Relaxed structures: Zr2Fe7

Superlattices of Zr2Fe7 and Hf2Fe7 were built with (001) interfaces. Each has n planes of Zr and then n of Hf, and n was varied. Each stands free: its atoms and lattice relaxed, so the two kinds of layer share one in-plane lattice. The two pure crystals are given unstrained, in the same structure.

Hf2Fe7 (C2/m), spin-polarized, relaxed in PBEsol (GPAW):
{"group": "C2/m", "cell": {"a": 4.747, "b": 8.228, "c": 6.19, "beta": 104.91}, "sites": [["Fe", "2a", 0, 0, 0], ["Fe", "4e", 0.25, 0.25, 0], ["Fe", "8j", 0.1187, 0.1666, 0.345], ["Hf", "4i", 0.0899, 0.5, 0.2626]]}
